Relaxed structures from a DFT study of gaseous SnF2Cl2; name: dichlorodifluorotin

They can include metastable forms and fragments. An ion may have rearranged or come apart. Learned potentials proposed many of the starting structures.

The neutral form of SnF2Cl2 (2 Cl, 2 F and 1 Sn atoms, singlet), relaxed in ωB97X-D3(BJ):
5
pbc="F F F"
Sn 0.033 0.012 -0.012
F 1.447 -0.969 -0.791
F 0.66 1.788 0.121
Cl -0.376 -0.784 2.065
Cl -1.764 -0.047 -1.383

The cation of SnF2Cl2 (2 Cl, 2 F and 1 Sn atoms, charge +1, doublet), relaxed in ωB97X-D3(BJ):
5
pbc="F F F"
Sn 0.316 0.131 -0.113
F 1.608 -0.943 -0.892
F 0.782 1.912 0.082
Cl -0.823 -0.815 1.688
Cl -1.883 -0.286 -0.765

The anion of SnF2Cl2 (2 Cl, 2 F and 1 Sn atoms, charge -1, doublet), relaxed in ωB97X-D3(BJ):
5
pbc="F F F"
Sn -0.273 -0.107 0.082
F 1.257 -1.018 -0.714
F 0.482 1.687 0.187
Cl 0.132 -0.774 2.447
Cl -1.598 0.212 -2.002
